Relaxed structures from a DFT study of these cases:
- the reaction MoOCl4 → MoOCl3* + Cl* on bare Ta(110)
- the reaction MoOCl4 → MoCl4* + O* on bare Ta(110)

They can include metastable forms and reference structures, such as a clean host or a free molecule. Learned potentials proposed many of the starting structures, and made any amorphous part.

A slab (Cl4MoOTa64), relaxed in r2SCAN+rVV10 with the first 32 atoms held:
70
Lattice="11.4097 0 0 -3.8032 10.7572 0 0 0 25" pbc="T T F"
Ta 0.951 1.345 6
Ta 3.803 1.345 6
Ta 6.656 1.345 6
Ta 9.508 1.345 6
Ta 0 4.034 6
Ta 2.852 4.034 6
Ta 5.705 4.034 6
Ta 8.557 4.034 6
Ta -0.951 6.723 6
Ta 1.902 6.723 6
Ta 4.754 6.723 6
Ta 7.606 6.723 6
Ta -1.902 9.412 6
Ta 0.951 9.412 6
Ta 3.803 9.412 6
Ta 6.656 9.412 6
Ta 0 0 8.329
Ta 2.852 0 8.329
Ta 5.705 0 8.329
Ta 8.557 0 8.329
Ta -0.951 2.689 8.329
Ta 1.902 2.689 8.329
Ta 4.754 2.689 8.329
Ta 7.606 2.689 8.329
Ta -1.902 5.379 8.329
Ta 0.951 5.379 8.329
Ta 3.803 5.379 8.329
Ta 6.656 5.379 8.329
Ta -2.852 8.068 8.329
Ta 0 8.068 8.329
Ta 2.852 8.068 8.329
Ta 5.705 8.068 8.329
Ta 0.944 1.344 10.645
Ta 6.649 1.357 10.623
Ta 9.506 1.361 10.634
Ta 0.01 4.018 10.647
Ta 2.858 4.02 10.644
Ta 5.718 4.027 10.64
Ta -0.99 6.691 10.619
Ta 1.907 6.716 10.646
Ta 4.761 6.723 10.639
Ta 0.959 9.45 10.614
Ta 3.793 9.428 10.628
Ta 3.798 1.34 10.65
Ta 8.569 4.052 10.693
Ta 7.597 6.695 10.674
Ta -1.88 9.41 10.683
Ta 6.652 9.429 10.669
Ta 0.06 7.995 12.812
Ta 2.93 8.044 12.846
Ta 5.67 0.031 12.937
Ta 8.475 0.09 12.885
Ta 11.309 0.102 12.897
Ta 1.957 2.609 12.9
Ta -0.921 2.696 12.871
Ta 4.794 2.658 12.888
Ta 7.585 2.711 12.873
Ta 1.105 5.261 12.917
Ta 3.87 5.327 12.865
Ta 5.524 8.207 12.873
Ta 6.652 5.353 12.956
Ta 8.536 8.026 13.027
Ta -0.971 10.749 13.015
Ta -1.816 5.408 13.134
O -0.019 6.31 14.18
Cl 6.692 7.171 14.772
Mo -1.308 7.689 14.942
Cl 0.604 9.529 14.903
Cl -2.669 9.896 15.007
Cl 9.203 5.532 15.665

A slab (Cl4MoOTa64), relaxed in r2SCAN+rVV10 with the first 32 atoms held:
70
Lattice="11.4097 0 0 -3.8032 10.7572 0 0 0 25" pbc="T T F"
Ta 0.951 1.345 6
Ta 3.803 1.345 6
Ta 6.656 1.345 6
Ta 9.508 1.345 6
Ta 0 4.034 6
Ta 2.852 4.034 6
Ta 5.705 4.034 6
Ta 8.557 4.034 6
Ta -0.951 6.723 6
Ta 1.902 6.723 6
Ta 4.754 6.723 6
Ta 7.606 6.723 6
Ta -1.902 9.412 6
Ta 0.951 9.412 6
Ta 3.803 9.412 6
Ta 6.656 9.412 6
Ta 0 0 8.329
Ta 2.852 0 8.329
Ta 5.705 0 8.329
Ta 8.557 0 8.329
Ta -0.951 2.689 8.329
Ta 1.902 2.689 8.329
Ta 4.754 2.689 8.329
Ta 7.606 2.689 8.329
Ta -1.902 5.379 8.329
Ta 0.951 5.379 8.329
Ta 3.803 5.379 8.329
Ta 6.656 5.379 8.329
Ta -2.852 8.068 8.329
Ta 0 8.068 8.329
Ta 2.852 8.068 8.329
Ta 5.705 8.068 8.329
Ta 0.956 1.344 10.6
Ta 3.796 1.328 10.632
Ta 9.508 1.357 10.63
Ta -0.005 4.031 10.629
Ta 2.849 4.026 10.637
Ta 4.74 6.718 10.633
Ta 7.618 6.744 10.634
Ta 6.667 9.441 10.602
Ta 6.651 1.353 10.663
Ta 5.704 4.028 10.678
Ta 8.554 4.038 10.651
Ta -0.948 6.725 10.651
Ta 1.886 6.722 10.677
Ta -1.904 9.402 10.665
Ta 0.947 9.404 10.662
Ta 3.792 9.433 10.676
Ta 0.021 0.037 12.834
Ta 5.686 8.243 12.812
Ta 5.635 0.044 12.897
Ta 8.54 0.126 12.949
Ta 1.889 2.633 12.855
Ta 4.734 2.623 12.927
Ta -0.945 2.682 12.884
Ta 7.664 2.669 12.915
Ta -1.81 5.336 12.87
Ta 0.905 5.335 12.937
Ta 3.769 5.298 12.917
Ta 6.722 5.471 12.943
Ta -0.073 8.082 12.912
Ta -0.959 10.737 12.895
Ta 8.481 8.028 13.009
Ta 2.811 8.079 13.016
O 6.948 7.143 14.191
Cl 5.443 4.192 14.841
Mo 4.911 6.749 14.774
Cl 2.282 6.375 14.901
Cl 4.224 9.212 14.885
Cl 5.052 6.735 17.127

A slab (Cl4MoOTa64), relaxed in r2SCAN+rVV10 with the first 32 atoms held:
70
Lattice="11.4097 0 0 -3.8032 10.7572 0 0 0 25" pbc="T T F"
Ta 0.951 1.345 6
Ta 3.803 1.345 6
Ta 6.656 1.345 6
Ta 9.508 1.345 6
Ta 0 4.034 6
Ta 2.852 4.034 6
Ta 5.705 4.034 6
Ta 8.557 4.034 6
Ta -0.951 6.723 6
Ta 1.902 6.723 6
Ta 4.754 6.723 6
Ta 7.606 6.723 6
Ta -1.902 9.412 6
Ta 0.951 9.412 6
Ta 3.803 9.412 6
Ta 6.656 9.412 6
Ta 0 0 8.329
Ta 2.852 0 8.329
Ta 5.705 0 8.329
Ta 8.557 0 8.329
Ta -0.951 2.689 8.329
Ta 1.902 2.689 8.329
Ta 4.754 2.689 8.329
Ta 7.606 2.689 8.329
Ta -1.902 5.379 8.329
Ta 0.951 5.379 8.329
Ta 3.803 5.379 8.329
Ta 6.656 5.379 8.329
Ta -2.852 8.068 8.329
Ta 0 8.068 8.329
Ta 2.852 8.068 8.329
Ta 5.705 8.068 8.329
Ta 0.953 1.342 10.592
Ta 5.713 4.03 10.641
Ta 8.572 4.043 10.631
Ta -0.956 6.734 10.628
Ta 1.886 6.743 10.611
Ta 4.758 6.716 10.603
Ta 7.613 6.723 10.63
Ta -1.915 9.413 10.65
Ta 0.927 9.418 10.639
Ta 3.789 9.41 10.621
Ta 6.649 1.336 10.677
Ta 9.51 1.34 10.708
Ta 3.803 1.354 10.668
Ta 0.007 4.033 10.676
Ta 2.871 4.059 10.659
Ta 6.64 9.39 10.659
Ta 4.791 2.699 12.839
Ta 2.821 8.079 12.819
Ta 1.946 2.682 12.909
Ta 7.622 2.753 12.901
Ta 3.875 5.425 12.938
Ta 6.648 5.388 12.892
Ta 9.47 5.418 12.866
Ta 0.852 5.501 12.865
Ta -2.816 8.032 12.86
Ta 5.672 7.973 12.936
Ta -0.01 8.072 12.898
Ta -3.78 10.721 12.917
Ta 4.644 10.707 12.932
Ta 1.875 10.685 12.956
Ta -0.937 2.723 13.237
Ta -0.947 10.736 13.155
Cl 2.314 4.552 14.724
Cl 6.96 1.171 14.771
Mo 0.96 1.347 14.842
Cl 6.115 9.664 14.756
O -0.622 2.425 15.087
Cl 2.881 0.065 15.655

A slab (Cl4MoOTa64), relaxed in r2SCAN+rVV10 with the first 32 atoms held:
70
Lattice="11.4097 0 0 -3.8032 10.7572 0 0 0 25" pbc="T T F"
Ta 0.951 1.345 6
Ta 3.803 1.345 6
Ta 6.656 1.345 6
Ta 9.508 1.345 6
Ta 0 4.034 6
Ta 2.852 4.034 6
Ta 5.705 4.034 6
Ta 8.557 4.034 6
Ta -0.951 6.723 6
Ta 1.902 6.723 6
Ta 4.754 6.723 6
Ta 7.606 6.723 6
Ta -1.902 9.412 6
Ta 0.951 9.412 6
Ta 3.803 9.412 6
Ta 6.656 9.412 6
Ta 0 0 8.329
Ta 2.852 0 8.329
Ta 5.705 0 8.329
Ta 8.557 0 8.329
Ta -0.951 2.689 8.329
Ta 1.902 2.689 8.329
Ta 4.754 2.689 8.329
Ta 7.606 2.689 8.329
Ta -1.902 5.379 8.329
Ta 0.951 5.379 8.329
Ta 3.803 5.379 8.329
Ta 6.656 5.379 8.329
Ta -2.852 8.068 8.329
Ta 0 8.068 8.329
Ta 2.852 8.068 8.329
Ta 5.705 8.068 8.329
Ta 3.788 1.336 10.635
Ta 6.64 1.326 10.608
Ta 2.853 4.049 10.631
Ta 8.551 4.055 10.603
Ta -0.944 6.732 10.628
Ta 1.908 6.729 10.629
Ta -1.903 9.419 10.642
Ta 0.955 9.406 10.604
Ta 6.635 9.397 10.621
Ta 0.941 1.347 10.683
Ta 9.506 1.338 10.658
Ta 0.003 4.03 10.692
Ta 5.687 4.039 10.661
Ta 4.75 6.731 10.665
Ta 7.597 6.735 10.664
Ta 3.806 9.424 10.656
Ta 7.486 2.675 12.816
Ta 0.046 8.107 12.848
Ta 1.881 10.713 12.84
Ta 2.007 2.72 12.929
Ta 4.675 2.664 12.927
Ta -1.876 5.432 12.897
Ta 0.987 5.39 12.937
Ta 3.723 5.424 12.899
Ta -2.841 8.089 12.927
Ta 2.862 8.073 12.883
Ta 5.645 8.143 12.913
Ta 7.613 10.594 12.894
Ta -0.917 10.731 12.902
Ta 8.574 0.102 13.015
Ta 10.405 2.631 13.02
Ta 6.604 5.428 13.016
O 8.867 1.817 14.248
Cl 0.765 1.387 14.734
Mo 8.548 3.927 14.748
Cl 6.052 3.693 14.915
Cl -0.416 4.501 14.95
Cl 8.018 6.409 14.976

A slab (Cl4MoOTa64), relaxed in r2SCAN+rVV10 with the first 32 atoms held:
70
Lattice="11.4097 0 0 -3.8032 10.7572 0 0 0 25" pbc="T T F"
Ta 0.951 1.345 6
Ta 3.803 1.345 6
Ta 6.656 1.345 6
Ta 9.508 1.345 6
Ta 0 4.034 6
Ta 2.852 4.034 6
Ta 5.705 4.034 6
Ta 8.557 4.034 6
Ta -0.951 6.723 6
Ta 1.902 6.723 6
Ta 4.754 6.723 6
Ta 7.606 6.723 6
Ta -1.902 9.412 6
Ta 0.951 9.412 6
Ta 3.803 9.412 6
Ta 6.656 9.412 6
Ta 0 0 8.329
Ta 2.852 0 8.329
Ta 5.705 0 8.329
Ta 8.557 0 8.329
Ta -0.951 2.689 8.329
Ta 1.902 2.689 8.329
Ta 4.754 2.689 8.329
Ta 7.606 2.689 8.329
Ta -1.902 5.379 8.329
Ta 0.951 5.379 8.329
Ta 3.803 5.379 8.329
Ta 6.656 5.379 8.329
Ta -2.852 8.068 8.329
Ta 0 8.068 8.329
Ta 2.852 8.068 8.329
Ta 5.705 8.068 8.329
Ta 3.806 1.338 10.639
Ta 6.615 1.283 10.58
Ta 9.498 1.332 10.598
Ta 0.035 4.074 10.628
Ta 8.592 4.072 10.602
Ta -0.946 6.717 10.644
Ta 1.89 6.737 10.616
Ta 4.756 6.744 10.638
Ta 0.947 9.419 10.644
Ta 0.975 1.326 10.656
Ta 2.86 4.035 10.656
Ta 5.691 4.053 10.695
Ta 7.608 6.712 10.686
Ta -1.906 9.398 10.662
Ta 3.809 9.4 10.69
Ta 6.677 9.403 10.666
Ta 7.533 2.584 12.711
Ta 2.041 2.558 12.876
Ta -0.912 2.69 12.879
Ta 0.971 5.442 12.936
Ta 3.79 5.482 12.88
Ta 8.563 8.046 12.909
Ta -0.021 8.06 12.873
Ta 5.735 8.053 12.856
Ta -0.873 10.719 12.918
Ta 5.707 0.025 12.96
Ta 8.657 0.115 13.032
Ta 4.704 2.652 12.985
Ta 9.474 5.337 13.002
Ta 2.746 8.019 12.959
Ta -3.712 10.715 12.977
Ta 6.664 5.412 13.093
O 10.093 1.029 14.239
Mo 8.886 2.775 14.708
Cl 0.806 3.66 14.77
Cl 4.975 4.361 14.83
Cl 3.51 9.592 14.797
Cl 8.27 5.066 15.294

A slab (Cl4MoOTa64), relaxed in r2SCAN+rVV10 with the first 32 atoms held:
70
Lattice="11.4097 0 0 -3.8032 10.7572 0 0 0 25" pbc="T T F"
Ta 0.951 1.345 6
Ta 3.803 1.345 6
Ta 6.656 1.345 6
Ta 9.508 1.345 6
Ta 0 4.034 6
Ta 2.852 4.034 6
Ta 5.705 4.034 6
Ta 8.557 4.034 6
Ta -0.951 6.723 6
Ta 1.902 6.723 6
Ta 4.754 6.723 6
Ta 7.606 6.723 6
Ta -1.902 9.412 6
Ta 0.951 9.412 6
Ta 3.803 9.412 6
Ta 6.656 9.412 6
Ta 0 0 8.329
Ta 2.852 0 8.329
Ta 5.705 0 8.329
Ta 8.557 0 8.329
Ta -0.951 2.689 8.329
Ta 1.902 2.689 8.329
Ta 4.754 2.689 8.329
Ta 7.606 2.689 8.329
Ta -1.902 5.379 8.329
Ta 0.951 5.379 8.329
Ta 3.803 5.379 8.329
Ta 6.656 5.379 8.329
Ta -2.852 8.068 8.329
Ta 0 8.068 8.329
Ta 2.852 8.068 8.329
Ta 5.705 8.068 8.329
Ta 6.643 1.337 10.645
Ta 9.518 1.344 10.611
Ta -0.025 3.989 10.626
Ta 2.812 4.005 10.622
Ta 8.55 4.03 10.634
Ta 1.919 6.737 10.597
Ta 7.609 6.731 10.635
Ta 4.775 6.784 10.625
Ta -1.898 9.427 10.65
Ta 6.646 9.417 10.643
Ta 0.951 1.348 10.659
Ta 3.8 1.351 10.674
Ta 5.711 4.015 10.662
Ta -0.973 6.736 10.654
Ta 0.932 9.424 10.683
Ta 3.798 9.427 10.685
Ta 7.582 2.673 12.835
Ta 3.849 5.46 12.82
Ta 2.829 0.022 12.899
Ta 5.665 0.05 12.932
Ta 8.638 0.047 12.945
Ta 11.378 0.015 12.91
Ta 10.474 2.626 12.944
Ta 6.745 5.341 12.897
Ta 0.921 5.365 12.866
Ta 9.385 5.456 12.893
Ta 8.495 8.118 12.88
Ta 4.786 2.641 12.981
Ta 1.927 2.732 13.022
Ta 2.746 7.953 12.983
Ta -0.127 8.107 12.955
Ta 5.73 8.107 13.003
O 1.233 7.115 14.21
Cl -0.744 4.429 14.793
Mo 2.416 5.436 14.77
Cl 5.48 6.33 14.848
Cl 3.426 9.668 14.766
Cl 3.266 3.143 15.231

A slab (Cl4MoOTa64), relaxed in r2SCAN+rVV10 with the first 32 atoms held:
70
Lattice="11.4097 0 0 -3.8032 10.7572 0 0 0 25" pbc="T T F"
Ta 0.951 1.345 6
Ta 3.803 1.345 6
Ta 6.656 1.345 6
Ta 9.508 1.345 6
Ta 0 4.034 6
Ta 2.852 4.034 6
Ta 5.705 4.034 6
Ta 8.557 4.034 6
Ta -0.951 6.723 6
Ta 1.902 6.723 6
Ta 4.754 6.723 6
Ta 7.606 6.723 6
Ta -1.902 9.412 6
Ta 0.951 9.412 6
Ta 3.803 9.412 6
Ta 6.656 9.412 6
Ta 0 0 8.329
Ta 2.852 0 8.329
Ta 5.705 0 8.329
Ta 8.557 0 8.329
Ta -0.951 2.689 8.329
Ta 1.902 2.689 8.329
Ta 4.754 2.689 8.329
Ta 7.606 2.689 8.329
Ta -1.902 5.379 8.329
Ta 0.951 5.379 8.329
Ta 3.803 5.379 8.329
Ta 6.656 5.379 8.329
Ta -2.852 8.068 8.329
Ta 0 8.068 8.329
Ta 2.852 8.068 8.329
Ta 5.705 8.068 8.329
Ta 0.94 1.344 10.639
Ta 6.653 1.337 10.641
Ta 9.513 1.349 10.639
Ta 2.835 4.031 10.621
Ta 8.556 4.047 10.639
Ta 5.715 4.051 10.627
Ta -0.968 6.735 10.65
Ta 4.757 6.747 10.609
Ta -1.914 9.407 10.632
Ta 3.805 9.415 10.64
Ta 6.661 9.417 10.607
Ta 3.8 1.336 10.673
Ta -0.013 4.039 10.694
Ta 1.881 6.732 10.685
Ta 7.588 6.719 10.673
Ta 0.943 9.415 10.66
Ta 7.686 2.646 12.806
Ta 3.764 5.506 12.819
Ta 5.697 8.105 12.838
Ta 1.899 2.652 12.921
Ta 4.855 2.74 12.932
Ta 9.4 5.442 12.926
Ta -0.088 8.12 12.869
Ta 8.515 8.076 12.899
Ta -0.966 10.691 12.922
Ta 1.971 10.716 12.911
Ta 4.782 10.747 12.885
Ta 7.589 10.739 12.878
Ta 10.447 2.656 12.978
Ta 6.551 5.339 12.999
Ta 2.825 8.154 12.956
Ta 0.923 5.366 13.054
O 5.007 4.407 14.187
Cl -0.743 4.391 14.819
Cl 3.62 1.476 14.867
Mo 3.039 3.963 14.851
Cl 2.375 6.406 14.919
Cl 1.829 3.667 16.808

A slab (Cl4MoOTa64), relaxed in r2SCAN+rVV10 with the first 32 atoms held:
70
Lattice="11.4097 0 0 -3.8032 10.7572 0 0 0 25" pbc="T T F"
Ta 0.951 1.345 6
Ta 3.803 1.345 6
Ta 6.656 1.345 6
Ta 9.508 1.345 6
Ta 0 4.034 6
Ta 2.852 4.034 6
Ta 5.705 4.034 6
Ta 8.557 4.034 6
Ta -0.951 6.723 6
Ta 1.902 6.723 6
Ta 4.754 6.723 6
Ta 7.606 6.723 6
Ta -1.902 9.412 6
Ta 0.951 9.412 6
Ta 3.803 9.412 6
Ta 6.656 9.412 6
Ta 0 0 8.329
Ta 2.852 0 8.329
Ta 5.705 0 8.329
Ta 8.557 0 8.329
Ta -0.951 2.689 8.329
Ta 1.902 2.689 8.329
Ta 4.754 2.689 8.329
Ta 7.606 2.689 8.329
Ta -1.902 5.379 8.329
Ta 0.951 5.379 8.329
Ta 3.803 5.379 8.329
Ta 6.656 5.379 8.329
Ta -2.852 8.068 8.329
Ta 0 8.068 8.329
Ta 2.852 8.068 8.329
Ta 5.705 8.068 8.329
Ta 0.954 1.346 10.639
Ta 6.654 1.335 10.634
Ta 9.515 1.336 10.633
Ta 3.792 1.352 10.617
Ta -0.945 6.716 10.648
Ta 1.909 6.721 10.64
Ta 7.622 6.729 10.602
Ta -1.903 9.422 10.639
Ta 0.933 9.402 10.628
Ta 3.789 9.407 10.64
Ta 0.017 4.041 10.65
Ta 2.857 4.044 10.673
Ta 5.705 3.999 10.664
Ta 8.588 4.022 10.686
Ta 4.77 6.711 10.652
Ta 6.663 9.423 10.678
Ta 5.651 0.001 12.849
Ta -0.89 2.667 12.84
Ta 2.742 8.116 12.843
Ta 8.462 0.014 12.904
Ta 2.841 0.055 12.901
Ta 7.718 2.555 12.887
Ta 1.919 2.667 12.89
Ta 6.749 5.234 12.886
Ta 1.028 5.377 12.899
Ta -0.013 8.035 12.862
Ta -2.86 8.09 12.888
Ta 0.023 0.023 12.978
Ta 4.69 2.646 12.955
Ta 3.888 5.495 13.005
Ta 5.681 8.028 12.971
Ta -1.796 5.378 13.175
O 5.458 6.387 14.191
Cl 6.223 3.44 14.77
Mo 7.511 6.648 14.823
Cl 6.046 9.949 14.799
Cl -1.888 5.563 15.609
Cl 6.86 7.313 16.962

A slab (Cl4MoOTa64), relaxed in r2SCAN+rVV10 with the first 32 atoms held:
70
Lattice="11.4097 0 0 -3.8032 10.7572 0 0 0 25" pbc="T T F"
Ta 0.951 1.345 6
Ta 3.803 1.345 6
Ta 6.656 1.345 6
Ta 9.508 1.345 6
Ta 0 4.034 6
Ta 2.852 4.034 6
Ta 5.705 4.034 6
Ta 8.557 4.034 6
Ta -0.951 6.723 6
Ta 1.902 6.723 6
Ta 4.754 6.723 6
Ta 7.606 6.723 6
Ta -1.902 9.412 6
Ta 0.951 9.412 6
Ta 3.803 9.412 6
Ta 6.656 9.412 6
Ta 0 0 8.329
Ta 2.852 0 8.329
Ta 5.705 0 8.329
Ta 8.557 0 8.329
Ta -0.951 2.689 8.329
Ta 1.902 2.689 8.329
Ta 4.754 2.689 8.329
Ta 7.606 2.689 8.329
Ta -1.902 5.379 8.329
Ta 0.951 5.379 8.329
Ta 3.803 5.379 8.329
Ta 6.656 5.379 8.329
Ta -2.852 8.068 8.329
Ta 0 8.068 8.329
Ta 2.852 8.068 8.329
Ta 5.705 8.068 8.329
Ta 0.949 1.338 10.606
Ta 6.643 1.341 10.64
Ta 9.506 1.339 10.639
Ta -0.001 4.032 10.639
Ta 2.832 4.023 10.609
Ta 5.693 4.018 10.627
Ta 8.565 4.039 10.641
Ta 4.752 6.74 10.621
Ta -1.9 9.425 10.631
Ta 6.654 9.423 10.64
Ta 3.801 1.363 10.673
Ta -0.955 6.729 10.66
Ta 1.887 6.74 10.685
Ta 7.615 6.729 10.674
Ta 0.935 9.425 10.65
Ta 3.795 9.422 10.694
Ta 7.675 2.629 12.807
Ta 1.864 2.685 12.837
Ta 3.671 5.373 12.819
Ta 0.013 0.022 12.878
Ta 2.831 0.036 12.898
Ta 5.61 0.081 12.927
Ta -0.931 2.666 12.885
Ta -1.838 5.327 12.91
Ta 6.642 5.267 12.933
Ta -2.794 8.103 12.922
Ta -0.078 8.132 12.868
Ta 5.74 8.082 12.92
Ta 8.586 0.023 12.977
Ta 4.757 2.801 12.999
Ta 0.862 5.376 12.957
Ta 2.855 8.099 13.055
O 5.12 4.567 14.188
Cl 3.223 9.993 14.82
Cl 2.362 6.382 14.92
Mo 4.885 6.57 14.851
Cl 7.425 6.85 14.868
Cl 4.758 7.809 16.809

A slab (Cl4MoOTa64), relaxed in r2SCAN+rVV10 with the first 32 atoms held:
70
Lattice="11.4097 0 0 -3.8032 10.7572 0 0 0 25" pbc="T T F"
Ta 0.951 1.345 6
Ta 3.803 1.345 6
Ta 6.656 1.345 6
Ta 9.508 1.345 6
Ta 0 4.034 6
Ta 2.852 4.034 6
Ta 5.705 4.034 6
Ta 8.557 4.034 6
Ta -0.951 6.723 6
Ta 1.902 6.723 6
Ta 4.754 6.723 6
Ta 7.606 6.723 6
Ta -1.902 9.412 6
Ta 0.951 9.412 6
Ta 3.803 9.412 6
Ta 6.656 9.412 6
Ta 0 0 8.329
Ta 2.852 0 8.329
Ta 5.705 0 8.329
Ta 8.557 0 8.329
Ta -0.951 2.689 8.329
Ta 1.902 2.689 8.329
Ta 4.754 2.689 8.329
Ta 7.606 2.689 8.329
Ta -1.902 5.379 8.329
Ta 0.951 5.379 8.329
Ta 3.803 5.379 8.329
Ta 6.656 5.379 8.329
Ta -2.852 8.068 8.329
Ta 0 8.068 8.329
Ta 2.852 8.068 8.329
Ta 5.705 8.068 8.329
Ta 3.795 1.343 10.638
Ta 0.94 1.358 10.606
Ta 6.662 1.353 10.638
Ta -0.012 4.025 10.629
Ta 2.844 4.023 10.63
Ta -0.945 6.72 10.644
Ta 4.758 6.702 10.601
Ta -1.896 9.422 10.632
Ta 3.812 9.433 10.631
Ta 6.673 9.435 10.605
Ta 9.501 1.341 10.659
Ta 5.713 4.016 10.669
Ta 8.557 4.027 10.663
Ta 1.894 6.722 10.676
Ta 7.63 6.717 10.668
Ta 0.958 9.415 10.7
Ta 0.002 0.052 12.841
Ta 5.827 8.089 12.813
Ta 2.791 0.03 12.908
Ta 5.675 0.131 12.95
Ta 7.658 2.613 12.915
Ta 1.839 2.67 12.857
Ta 4.752 2.663 12.904
Ta 10.442 2.688 12.899
Ta -1.82 5.334 12.896
Ta 3.747 5.331 12.9
Ta 0.904 5.363 12.934
Ta -2.769 8.085 12.917
Ta 2.945 8.127 12.921
Ta 6.697 5.328 13.017
Ta -0.071 8.062 12.97
Ta 4.725 10.669 13.002
O 4.399 8.943 14.223
Mo 4.73 6.848 14.735
Cl 0.517 9.763 14.799
Cl 2.229 6.499 14.922
Cl 7.228 7.072 14.906
Cl 5.237 4.365 14.964
